Relaxed structures from a DFT study of the aqueous cleavage of the Ge-O bond of Ge(OH)F2-OGe(OH)3 (a cluster model of GeO2) by H3PO4; 3 further explicit waters

They can include metastable forms and fragments. Learned potentials proposed many of the starting structures.

The reactants' complex (2 F, 2 Ge, 13 H, 12 O and 1 P atoms, singlet), relaxed in B3LYP-D4 in a continuum of water:
30
pbc="F F F"
O 1.886 -1.323 -1.028
Ge 0.467 -0.937 -2.005
O 0.541 -1.715 -3.583
O -0.97 -1.329 -1.038
O 0.42 0.797 -2.437
Ge 0.051 2.24 -1.538
O 0.773 2.476 0.026
F 0.48 3.588 -2.553
F -1.693 2.411 -1.42
O 0.994 -1.664 2.773
P 0.504 -0.332 2.122
O 0.232 0.585 3.351
O -0.903 -0.564 1.461
O 1.493 0.229 1.138
O -0.515 2.919 2.519
O -3.116 -0.063 -1.95
O 1.66 -3.36 0.935
H 1.885 -0.736 -0.223
H 0.582 -2.684 -3.526
H -1.808 -0.908 -1.397
H 1.101 1.608 0.43
H 1.256 -2.379 2.087
H -0.062 1.532 3.094
H -0.909 -0.872 0.498
H -0.102 3.667 2.98
H -0.146 2.939 1.609
H -2.862 0.864 -1.791
H -3.913 -0.201 -1.414
H 0.948 -3.992 0.749
H 1.724 -2.797 0.131

The products' complex (2 F, 2 Ge, 13 H, 12 O and 1 P atoms, singlet), relaxed in B3LYP-D4 in a continuum of water:
30
pbc="F F F"
O -1.575 0.798 1.179
Ge -1.689 -0.861 1.847
O -2.942 -0.922 3.095
O -2.327 -1.944 0.606
O -0.162 -1.365 2.581
Ge 2.174 0.574 0.227
O 2.12 -1.064 0.983
F 3.291 1.206 1.522
F 3.399 0.934 -0.998
O 0.962 -1.574 -3.192
P 0.433 -1.342 -1.718
O 0.967 -2.55 -0.857
O -1.061 -1.324 -1.8
O 1.035 -0.049 -1.161
O -2.162 0.98 -1.333
O -0.37 2.747 -1.72
O 0.92 1.812 0.58
H -2.076 0.93 -0.318
H -2.69 -0.442 3.901
H -1.899 -1.794 -0.27
H 2.829 -1.198 1.635
H 1.93 -1.631 -3.285
H 0.155 2.561 -0.908
H 0.615 -1.276 1.983
H -1.771 0.093 -1.638
H -1.481 1.717 -1.589
H -0.694 3.656 -1.622
H 1.491 -2.237 -0.068
H -0.647 1.131 1.076
H 1.226 2.434 1.262

An intermediate (2 F, 2 Ge, 13 H, 12 O and 1 P atoms, singlet), relaxed in B3LYP-D4 in a continuum of water:
30
pbc="F F F"
O -0.655 2.111 0.506
Ge 1.124 1.838 0.504
O 1.584 0.923 1.968
O 1.952 3.398 0.645
O 1.629 0.99 -0.935
Ge 1.353 -0.772 -1.331
O -0.138 -0.424 -2.564
F 2.661 -1.412 -0.267
F 2.409 -0.741 -2.787
O -1.698 -1.841 1.548
P -0.204 -1.976 1.1
O 0.702 -1.558 2.324
O 0.084 -3.367 0.644
O 0.026 -0.906 -0.002
O -2.003 0.997 -1.61
O -2.315 0.591 2.147
O 1.019 -2.737 -1.746
H -0.88 3.043 0.672
H 1.508 1.453 2.78
H 1.769 3.993 -0.102
H 0.149 -0.019 -3.4
H -0.919 0.149 -2.18
H -3.22 0.823 1.888
H 0.356 -2.875 -2.446
H -1.584 1.432 -0.829
H -2.708 0.439 -1.245
H -1.731 1.146 1.579
H 1.053 -0.621 2.254
H 0.662 -3.186 -0.918
H -1.982 -0.891 1.804

An intermediate (2 F, 2 Ge, 13 H, 12 O and 1 P atoms, singlet), relaxed in B3LYP-D4 in a continuum of water:
30
pbc="F F F"
O -0.681 -1.623 -0.935
Ge 0.84 -1.081 -1.662
O 2.212 -1.347 -0.543
O 1.251 -2.115 -3.043
O 0.773 0.591 -2.236
Ge 0.565 2.063 -1.253
O -1.038 2.72 -0.757
F 0.641 3.123 -2.728
F 2.037 2.825 -0.621
O 0.925 0.568 2.798
P -0.009 1.09 1.76
O -0.29 2.629 2.042
O -1.382 0.326 1.858
O 0.509 0.951 0.318
O -2.519 0.382 -0.503
O -0.451 -2.933 1.469
O 1.734 -1.758 1.991
H -1.353 -0.9 -0.851
H 2.888 -1.935 -0.923
H 0.528 -2.18 -3.689
H -1.322 3.441 -1.343
H 0.838 -2.275 1.877
H -0.771 3.058 1.302
H -1.926 0.324 1.011
H -2.228 1.288 -0.754
H -3.475 0.331 -0.66
H -0.624 -2.489 0.601
H -1.171 -2.647 2.053
H 2.015 -1.578 1.034
H 1.483 -0.849 2.385

An intermediate (2 F, 2 Ge, 13 H, 12 O and 1 P atoms, singlet), relaxed in B3LYP-D4 in a continuum of water:
30
pbc="F F F"
O 1.023 2.348 0.151
Ge 0.423 1.709 -1.403
O 1.513 0.406 -2.02
O 0.485 3.117 -2.476
O -1.175 1.014 -1.322
Ge -1.597 -0.641 -0.626
O -1.781 -2.384 -0.04
F -3.074 -0.748 -1.668
F -2.535 0.066 0.775
O 1.769 -1.048 2.128
P 1.138 -1.488 0.846
O 0.523 -2.931 0.968
O 2.208 -1.568 -0.32
O 0.03 -0.524 0.377
O 1.002 1.372 2.576
O -1.486 1.138 3.02
O -0.525 -1.429 -2.258
H 1.464 3.211 0.059
H 2.183 0.725 -2.649
H 0.169 2.923 -3.374
H -1.68 0.53 3.751
H -2.318 -2.919 -0.644
H -1.875 0.719 2.218
H 2.089 -0.842 -0.992
H 1.034 1.771 1.648
H 1.362 0.42 2.475
H -0.008 1.275 2.8
H -0.406 -2.942 0.554
H 0.306 -0.925 -2.428
H -0.26 -2.357 -2.127

An intermediate (2 F, 2 Ge, 13 H, 12 O and 1 P atoms, singlet), relaxed in B3LYP-D4 in a continuum of water:
30
pbc="F F F"
O -2.094 0.296 3.565
Ge -1.652 0.656 1.898
O -2.856 -0.173 0.89
O -1.593 2.346 1.449
O 0.022 0.022 1.586
Ge 1.273 0.625 0.096
O 1.539 -1.303 -0.26
F 2.628 0.458 1.278
F 2.403 0.946 -1.297
O -0.853 0.335 -3.454
P -0.917 -0.306 -2.027
O -0.32 -1.68 -1.962
O -2.459 -0.262 -1.732
O -0.232 0.658 -1.022
O 0.815 -2.413 2.108
O 1.61 0.987 -3.936
O 0.926 2.37 0.504
H 1.425 -2.582 2.845
H -3.193 -1 1.277
H -0.684 2.547 1.089
H 1.422 -1.871 0.544
H 0.1 0.568 -3.734
H 1.975 0.981 -3.025
H 0.215 -0.901 1.937
H -2.675 -0.273 -0.753
H 0.175 -3.144 2.113
H 2.113 0.312 -4.418
H 0.853 -1.619 -0.948
H -1.512 0.73 4.212
H 1.546 2.69 1.178

An intermediate (2 F, 2 Ge, 13 H, 12 O and 1 P atoms, singlet), relaxed in B3LYP-D4 in a continuum of water:
30
pbc="F F F"
O -1.756 1.326 0.913
Ge -1.597 -0.208 1.789
O -2.23 -0.201 3.43
O -2.433 -1.536 1.004
O 0.202 -0.465 1.765
Ge 1.84 0.31 0.559
O 2.526 -1.389 0.796
F 2.539 0.895 2.136
F 3.225 0.929 -0.417
O 0.755 -1.964 -2.919
P 0.283 -1.638 -1.441
O 0.803 -2.788 -0.504
O -1.214 -1.576 -1.482
O 0.956 -0.332 -1.003
O -2.131 0.854 -1.654
O -0.121 2.302 -2.165
O 0.801 1.828 0.38
H -1.332 1.45 -1.967
H -1.894 0.536 3.966
H -2.08 -1.661 0.088
H 2.853 -1.527 1.699
H 1.719 -2.044 -3.037
H 0.31 2.239 -1.275
H 0.48 -1.297 2.186
H -2.189 1.066 -0.67
H -1.809 -0.112 -1.677
H -0.356 3.236 -2.278
H 1.532 -2.439 0.112
H -0.83 1.666 0.724
H 1.149 2.54 0.941

A reactant or product on its own (2 F, 1 Ge, 3 H, 5 O and 1 P atoms, singlet), relaxed in B3LYP-D4 in a continuum of water:
12
pbc="F F F"
O -1.542 -1.244 -0.761
P -0.035 -1.049 -1.19
O 0.866 -1.791 -0.125
O 0.15 -1.424 -2.596
O 0.347 0.458 -0.914
Ge 0.434 1.525 0.485
O -0.807 1.107 1.628
F 0.305 3.129 -0.161
F 2.045 1.45 1.127
H 0.782 -2.762 -0.103
H -1.756 -1.045 0.17
H -0.789 1.646 2.44
